Relaxed crystal structures

CdIn2PbP4 (I-4), relaxed in r2SCAN+rVV10:
{"group": "I-4", "cell": {"a": 5.929, "c": 11.861}, "sites": [["In", "2a", 0, 0, 0], ["Pb", "2b", 0, 0, 0.5], ["In", "2c", 0, 0.5, 0.25], ["Cd", "2d", 0, 0.5, 0.75], ["P", "8g", 0.2452, 0.2464, 0.1278]]}

Cd2In4Sn2AsP7 (Cm), relaxed in r2SCAN+rVV10:
{"group": "Cm", "cell": {"a": 14.388, "b": 8.367, "c": 8.362, "beta": 125.41}, "sites": [["Cd", "2a", 0.9975, 0, 0.0025], ["Cd", "2a", 0.5031, 0, 0.4965], ["Sn", "2a", 1.0029, 0, 0.4958], ["Sn", "2a", 0.5039, 0, -0.0027], ["In", "4b", 0.2552, 0.2534, -0.0009], ["In", "4b", 0.7532, 0.2495, 0.4956], ["As", "2a", 0.126, 0, 0.8766], ["P", "2a", 0.627, 0, 0.3697], ["P", "2a", 0.1279, 0, 0.3733], ["P", "2a", 0.6272, 0, 0.8706], ["P", "4b", 0.8788, 0.2523, 0.8712], ["P", "4b", 0.38, 0.2511, 0.3731]]}

CdHfN2 (I-42d), relaxed in r2SCAN+rVV10:
{"group": "I-42d", "cell": {"a": 5.009, "c": 9.813}, "sites": [["Cd", "4a", 0, 0, 0], ["Hf", "4b", 0, 0, 0.5], ["N", "8d", 0.2886, 0.25, 0.125]]}

Cd2In6Sn2AsP9 (C2), relaxed in r2SCAN+rVV10:
{"group": "C2", "cell": {"a": 29.293, "b": 5.915, "c": 5.913, "beta": 89.99}, "sites": [["As", "2a", 0, 0.0064, 0], ["P", "2b", 0, 0.4946, 0.5], ["In", "4c", 0.0507, 0.7453, 0.2541], ["In", "4c", 0.0525, 0.2544, 0.7444], ["P", "4c", 0.1017, -0.0029, 0.4985], ["P", "4c", 0.1016, 0.5023, -0.0004], ["Cd", "4c", 0.1519, 0.2497, 0.2484], ["Sn", "4c", 0.1502, 0.7518, 0.7515], ["P", "4c", 0.2005, -0.0039, -0.0058], ["P", "4c", 0.1998, 0.5055, 0.5057], ["In", "4c", 0.2498, 0.7509, 0.2515]]}

Cd4In8Sn4AsP15 (Cm), relaxed in r2SCAN+rVV10:
{"group": "Cm", "cell": {"a": 14.36, "b": 16.719, "c": 8.357, "beta": 125.55}, "sites": [["Cd", "2a", 0.996, 0, 0.004], ["Cd", "4b", 0.0024, 0.2491, 0.501], ["Cd", "2a", 0.0017, 0.5, 0.0004], ["Sn", "2a", 1, 0, 0.4965], ["Sn", "4b", 0.0022, 0.2494, 0.0003], ["Sn", "2a", 0.0021, 0.5, 0.5006], ["In", "4b", 0.2557, 0.1275, 0.0048], ["In", "4b", 0.2519, 0.1251, 0.5006], ["In", "4b", 0.25, 0.3748, -0.0015], ["In", "4b", 0.2514, 0.375, 0.4989], ["As", "2a", 0.126, 0, 0.8768], ["P", "2a", 0.1265, 0, 0.3794], ["P", "4b", 0.126, 0.2498, 0.878], ["P", "4b", 0.126, 0.2498, 0.3706], ["P", "2a", 0.1256, 0.5, 0.8705], ["P", "2a", 0.126, 0.5, 0.3779], ["P", "4b", 0.8756, 0.1276, 0.8744], ["P", "4b", 0.8765, 0.1233, 0.3734], ["P", "4b", 0.8788, 0.3727, 0.8765], ["P", "4b", 0.8793, 0.3763, 0.3796]]}

Cd2In6Sn2AsP9 (P2), relaxed in r2SCAN+rVV10:
{"group": "P2", "cell": {"a": 5.909, "b": 5.914, "c": 14.949, "beta": 101.42}, "sites": [["As", "1a", 0, 0.008, 0], ["P", "1c", 0.5, 0.4933, 0], ["In", "2e", 0.3044, 0.745, 0.1011], ["In", "2e", 0.7972, 0.2546, 0.1055], ["P", "2e", 0.6029, -0.0062, 0.2031], ["P", "2e", 0.0986, 0.5056, 0.2032], ["Cd", "2e", 0.3985, 0.2489, 0.2993], ["Sn", "2e", 0.9028, 0.752, 0.3033], ["P", "2e", 0.2011, 0.0014, 0.4006], ["P", "2e", 0.6992, 0.4994, 0.3991], ["In", "1d", 0.5, 0.7487, 0.5], ["In", "1b", 0, 0.2516, 0.5]]}

Cd2In6Sn2AsP9 (P1), relaxed in r2SCAN+rVV10:
{"group": "P1", "cell": {"a": 5.913, "b": 5.915, "c": 14.944, "alpha": 101.37, "beta": 89.95, "gamma": 90.01}, "sites": [["P", "1a", 0, 0, 0], ["P", "1a", 0.4997, 0.4894, 0.0014], ["In", "1a", 0.2477, 0.7943, 0.0989], ["In", "1a", 0.7507, 0.2936, 0.1022], ["P", "1a", 0.4995, 0.0903, 0.2005], ["P", "1a", -0.0015, 0.5972, 0.2006], ["Cd", "1a", 0.2601, 0.4038, 0.2991], ["Sn", "1a", 0.7481, 0.8922, 0.2988], ["As", "1a", 0.0002, 0.1963, 0.4006], ["P", "1a", 0.5067, 0.701, 0.4013], ["In", "1a", 0.2556, -0.0065, 0.5037], ["In", "1a", 0.7467, 0.5024, 0.5046], ["P", "1a", 0.4955, 0.3025, 0.604], ["P", "1a", 0.0069, 0.7931, 0.6038], ["Sn", "1a", 0.249, 0.596, 0.7039], ["Cd", "1a", 0.7519, 0.0964, 0.7005], ["P", "1a", -0.0003, 0.3978, 0.8015], ["P", "1a", 0.5009, 0.8923, 0.8002], ["In", "1a", 0.2516, 0.1941, 0.8991], ["In", "1a", 0.7488, 0.6958, 0.9025]]}
